Relaxed crystal structures

Ag2GaAlTe4 (I-42m), relaxed in r2SCAN:
{"group": "I-42m", "cell": {"a": 6.118, "c": 13.131}, "sites": [["Ag", "4d", 0, 0.5, 0.25], ["Ga", "2a", 0, 0, 0], ["Al", "2b", 0, 0, 0.5], ["Te", "8i", 0.2506, 0.2506, 0.1179]]}

Ag2InBTe4 (I-4), relaxed in r2SCAN:
{"group": "I-4", "cell": {"a": 6.285, "c": 11.77}, "sites": [["Ag", "2a", 0, 0, 0], ["Ag", "2c", 0, 0.5, 0.25], ["In", "2b", 0, 0, 0.5], ["B", "2d", 0, 0.5, 0.75], ["Te", "8g", 0.2818, 0.2105, 0.141]]}

Ag2InAlTe4 (P2221), relaxed in r2SCAN:
{"group": "P222_1", "cell": {"a": 12.469, "b": 6.456, "c": 6.439}, "sites": [["Ag", "2a", 0.8684, 0, 0], ["Ag", "2b", 0.619, 0.5, 0], ["In", "2b", 0.1298, 0.5, 0], ["Al", "2a", 0.3802, 0, 0], ["Te", "2c", 0, 0.247, 0.25], ["Te", "2d", 0.5, 0.2287, 0.25], ["Te", "4e", 0.2617, 0.7604, 0.2398]]}

Ag2GaBTe4 (I-4), relaxed in r2SCAN:
{"group": "I-4", "cell": {"a": 6.222, "c": 11.348}, "sites": [["Ag", "2a", 0, 0, 0], ["Ag", "2c", 0, 0.5, 0.25], ["Ga", "2b", 0, 0, 0.5], ["B", "2d", 0, 0.5, 0.75], ["Te", "8g", 0.2925, 0.2231, 0.1357]]}

Ag2CdSiTe4 (Pmn21), relaxed in r2SCAN:
{"group": "Pmn2_1", "cell": {"a": 8.799, "b": 7.765, "c": 7.386}, "sites": [["Ag", "4b", 0.2553, 0.3208, 0], ["Cd", "2a", 0, 0.8544, -0.0193], ["Si", "2a", 0, 0.1723, 0.4842], ["Te", "4b", 0.2322, 0.3362, 0.3732], ["Te", "2a", 0, 0.1862, 0.8271], ["Te", "2a", 0, 0.8674, 0.3684]]}

Ag2InAlTe4 (Pc), relaxed in r2SCAN:
{"group": "Pn", "cell": {"a": 9.057, "b": 7.724, "c": 7.416, "beta": 90.12}, "sites": [["Ag", "2a", 0.125, 0.1535, 0.5], ["Ag", "2a", 0.3777, 0.6626, 0.5049], ["In", "2a", 0.3721, 0.3256, -0.0018], ["Al", "2a", 0.1253, 0.8254, -0.0034], ["Te", "2a", 0.1286, 0.821, 0.3524], ["Te", "2a", 0.3822, 0.3218, 0.3792], ["Te", "2a", 0.1204, 0.1468, 0.8773], ["Te", "2a", 0.3673, 0.6731, 0.8804]]}

Ag2InAlTe4 (Pmn21), relaxed in r2SCAN:
{"group": "Pmn2_1", "cell": {"a": 8.825, "b": 7.882, "c": 7.441}, "sites": [["Ag", "4b", 0.2511, 0.3253, 0.995], ["In", "2a", 0, 0.8468, 0.9807], ["Al", "2a", 0, 0.1634, 0.4794], ["Te", "4b", 0.2395, 0.3366, 0.3672], ["Te", "2a", 0, 0.1731, 0.834], ["Te", "2a", 0, 0.8514, 0.3606]]}
